Relaxed crystal structures

ThPo (P63/mmc), relaxed in r2SCAN+rVV10:
{"group": "P6_3/mmc", "cell": {"a": 4.104, "c": 9.137}, "sites": [["Th", "2c", "1/3", "2/3", 0.25], ["Po", "2a", 0, 0, 0]]}
